Relaxed structures: C2/c Bi2Ti4O11(201) on Fd-3m Si(111)

1 cell of Bi2Ti4O11(201) on 5 of Si(111), with [010] along [10-1]; the film is strained by +1.0% and −2.1% in the plane and +0.6% along its normal. The learned potential PET-MAD placed the film on the substrate, for up to three pairs of terminations. DFT then relaxed up to 6 Å on each side of the interface, with the rest of the substrate held and the rest of the film rigid, and the same atoms of each slab alone.

The interface (12 Bi, 5 H, 66 O, 80 Si and 24 Ti atoms), relaxed in r2SCAN+rVV10:
187
Lattice="3.8403 0 0 -1.9202 16.629 0 0 0 57.6" pbc="T T F"
H 0.012 0.006 6.511
H 1.932 3.332 6.511
H 0.012 6.657 6.511
H 1.932 9.983 6.511
H 0.012 13.309 6.511
Si 0.009 0.004 8.005
Si 1.929 3.33 8.005
Si 0.009 6.655 8.005
Si 1.929 9.981 8.005
Si 0.009 13.307 8.005
Si 1.928 1.111 8.761
Si 0.008 4.437 8.761
Si 1.928 7.763 8.761
Si 0.008 11.088 8.761
Si 1.928 14.414 8.761
Si 1.929 1.112 11.11
Si 0.009 4.438 11.11
Si 1.929 7.764 11.11
Si 0.009 11.09 11.11
Si 1.929 14.415 11.11
Si 0.01 2.22 11.89
Si 1.93 5.546 11.89
Si 0.01 8.872 11.89
Si 1.93 12.198 11.89
Si 0.01 15.523 11.89
Si 0 2.217 14.236
Si 1.92 5.543 14.236
Si 0 8.869 14.236
Si 1.92 12.195 14.236
Si 0 15.52 14.236
Si 0 0 15.02
Si 1.92 3.326 15.02
Si 0 6.652 15.02
Si 1.92 9.977 15.02
Si 0 13.303 15.02
Si 0 0 17.372
Si 1.92 3.326 17.372
Si 0 6.652 17.372
Si 1.92 9.977 17.372
Si 0 13.303 17.372
Si 1.92 1.109 18.156
Si 0 4.434 18.156
Si 1.92 7.76 18.156
Si 0 11.086 18.156
Si 1.92 14.412 18.156
Si 1.92 1.109 20.508
Si 0 4.434 20.508
Si 1.92 7.76 20.508
Si 0 11.086 20.508
Si 1.92 14.412 20.508
Si 0 2.217 21.291
Si 1.92 5.543 21.291
Si 0 8.869 21.291
Si 1.92 12.195 21.291
Si 0 15.52 21.291
Si 0 2.217 23.643
Si 1.92 5.543 23.643
Si 0 8.869 23.643
Si 1.92 12.195 23.643
Si 0 15.52 23.643
Si 0 0 24.427
Si 1.92 3.326 24.427
Si 0 6.652 24.427
Si 1.92 9.977 24.427
Si 0 13.303 24.427
Si 1.969 3.319 26.781
Si 0.059 6.646 26.763
Si 1.965 10.019 26.788
Si -0.058 13.306 26.823
Si 1.837 16.604 26.765
Si 1.825 1.096 27.516
Si 1.987 7.782 27.479
Si 0.073 4.441 27.561
Si 1.84 14.42 27.639
Si 0.048 11.083 27.653
Si 1.675 1.083 29.848
Si 2.038 7.814 29.806
Si 0.199 4.459 29.932
Si 0.104 11.166 30.044
Si 1.725 14.479 30.008
Si 3.567 2.221 30.59
Si 2.193 5.657 30.67
Si 0.13 8.837 30.651
Si 2.021 12.298 30.85
Si -0.244 15.594 30.857
O 3.193 2.271 32.209
O 0.33 8.416 32.305
O 2.459 5.734 32.358
O 2.491 10.234 33.208
Bi 0.811 4.125 33.315
Ti 0.616 10.005 33.386
O 0.563 11.894 33.463
Ti -1.286 12.272 33.522
O -1.021 14.094 33.505
Ti -0.895 15.866 33.463
O 1.026 16.223 33.62
O 1.043 1.282 33.883
Ti 2.909 1.488 33.957
Bi 2.732 7.204 33.986
O 2.704 3.51 34.373
O 0.667 6.025 34.48
O 0.608 9.168 34.944
O -1.367 12.161 35.413
O -1.073 15.702 35.72
O 2.918 1.477 35.9
O 0.769 3.676 36.241
Bi 0.488 14.29 36.315
Ti 2.677 3.404 36.43
O 2.67 5.384 36.472
Ti 0.752 5.623 36.81
O 0.657 7.464 36.886
Ti 0.708 9.268 36.876
O 2.61 9.568 36.981
Ti -1.25 11.559 37.123
O 0.675 11.263 37.164
Bi 0.526 0.504 37.298
O -1.105 13.474 37.606
O 0.729 15.848 37.804
O 2.684 2.834 38.187
O 0.753 5.459 38.589
O 0.792 9.069 38.97
O -1.22 11.465 39.185
Bi -0.89 7.74 39.489
Ti -1.12 13.36 39.617
O 0.775 13.633 39.596
O -1.151 15.337 39.757
O 2.773 0.842 39.998
Ti 2.673 2.683 39.993
Ti 0.759 15.628 40.011
O 0.768 2.976 40.246
O 2.692 4.678 40.405
Ti 0.801 4.951 40.386
Bi 1.026 10.568 40.512
O 0.698 6.845 40.817
O 2.712 9.241 41.029
O -1.161 12.855 41.413
O 0.762 15.481 41.815
O 2.65 2.462 42.196
O 0.817 4.855 42.412
Bi 0.49 1.132 42.716
Ti 0.716 6.752 42.844
O 2.665 7.024 42.822
O 0.75 8.729 42.982
Ti 2.681 9.02 43.236
O -1.253 10.862 43.222
Ti -1.162 12.704 43.218
O 0.751 12.996 43.471
O -1.175 14.699 43.631
Ti 0.719 14.971 43.611
Bi 2.414 3.962 43.737
O 2.74 0.238 44.042
O 0.729 2.632 44.256
O 0.764 6.247 44.639
O 2.674 8.872 45.04
O -1.128 12.482 45.421
O 0.7 14.878 45.637
Bi 1.156 11.009 45.931
O 0.77 0.351 46.023
Ti 2.761 0.175 46.057
O 2.688 2.105 46.171
Ti 0.763 2.462 46.4
O 0.847 4.231 46.421
Ti 0.768 6.137 46.472
O 2.702 6.402 46.668
O 0.795 8.111 46.814
Bi -0.996 14.073 46.807
Ti 2.764 8.378 46.912
O 2.64 10.289 47.274
O 0.772 12.69 47.492
O 0.763 16.145 47.846
O 0.764 2.136 48.189
O 0.71 5.866 48.626
O 2.801 8.295 48.817
Bi 2.35 4.585 49.3
Ti 0.778 12.466 49.341
O 0.761 10.524 49.474
Ti 2.663 10.097 49.613
O -1.157 12.183 49.607
Ti 0.769 16.022 49.626
Ti 0.738 1.758 49.937
O 0.758 14.204 49.934
O -1.146 16.317 49.99
O 2.694 1.33 50.203
Bi 0.328 7.386 50.33
O 0.859 3.436 50.538
O 2.565 6.063 50.758
O 2.76 9.32 51.118

The strained slab of C2/c Bi2Ti4O11(201) alone (12 Bi, 66 O and 24 Ti atoms), relaxed in r2SCAN+rVV10:
102
Lattice="3.8403 0 0 -1.9202 16.629 0 0 0 33.6" pbc="T T F"
O 2.622 2.398 7.294
O 2.802 5.692 7.672
O 0.659 8.284 7.898
Bi 1.199 4.37 8.088
O -1.169 10.41 8.201
O 0.753 12.037 8.444
Ti 0.788 9.978 8.464
O -1.149 14.153 8.497
Ti 2.698 1.634 8.801
Ti -1.165 12.338 8.793
O 0.764 16.178 8.81
O 0.764 1.201 8.955
Bi -0.813 7.152 9.14
Ti -1.184 15.899 9.07
O 2.559 3.448 9.59
O 0.822 5.861 9.78
O 0.759 9.612 10.222
O -1.16 12.238 10.58
O -1.168 15.673 10.922
O 2.739 1.442 11.135
Ti 2.618 3.356 11.497
O 0.738 3.625 11.591
Bi 0.58 14.285 11.613
O 2.671 5.336 11.734
Ti 0.768 5.599 11.938
O 0.674 7.497 11.977
Ti 0.757 9.276 12.01
O 2.675 9.631 12.234
O 0.748 11.387 12.393
Ti -1.227 11.559 12.358
Bi 0.377 0.712 12.482
O -1.134 13.51 12.801
O 0.746 15.874 12.987
O 2.702 2.859 13.37
O 0.771 5.485 13.772
O 0.81 9.095 14.153
O -1.202 11.49 14.368
Bi -0.872 7.766 14.672
Ti -1.102 13.385 14.8
O 0.793 13.658 14.779
O -1.133 15.362 14.94
O 2.791 0.867 15.181
Ti 2.691 2.708 15.176
Ti 0.777 15.654 15.194
O 0.786 3.001 15.428
O 2.71 4.704 15.588
Ti 0.818 4.976 15.569
Bi 1.044 10.593 15.695
O 0.716 6.87 16
O 2.729 9.266 16.212
O -1.144 12.88 16.596
O 0.78 15.506 16.998
O 2.667 2.488 17.379
O 0.835 4.88 17.595
Bi 0.508 1.157 17.899
Ti 0.733 6.777 18.027
O 2.683 7.05 18.005
O 0.767 8.754 18.165
Ti 2.699 9.046 18.419
O -1.235 10.888 18.405
Ti -1.144 12.729 18.401
O 0.768 13.021 18.654
O -1.158 14.724 18.814
Ti 0.737 14.996 18.794
Bi 2.432 3.987 18.92
O 2.758 0.264 19.225
O 0.746 2.658 19.439
O 0.781 6.272 19.822
O 2.691 8.898 20.223
O -1.11 12.508 20.604
O 0.718 14.903 20.82
Bi 1.174 11.034 21.114
Ti 2.779 0.201 21.24
O 0.788 0.377 21.206
O 2.706 2.13 21.354
Ti 0.781 2.487 21.583
O 0.865 4.257 21.604
Ti 0.785 6.162 21.655
O 2.72 6.428 21.851
O 0.813 8.136 21.997
Bi -0.978 14.099 21.99
Ti 2.782 8.403 22.095
O -1.183 10.315 22.457
O 0.79 12.715 22.675
O 0.781 16.17 23.029
O 0.782 2.162 23.372
O 0.727 5.891 23.809
O 2.819 8.32 24
Bi 2.368 4.611 24.483
Ti 0.796 12.491 24.524
O 0.779 10.55 24.657
Ti -1.16 10.122 24.796
O -1.139 12.208 24.79
Ti 0.786 16.048 24.809
Ti 0.755 1.783 25.12
O 0.776 14.229 25.117
O -1.128 16.343 25.173
O 2.712 1.355 25.386
Bi 0.345 7.411 25.513
O 0.877 3.462 25.721
O 2.583 6.088 25.941
O -1.063 9.345 26.301
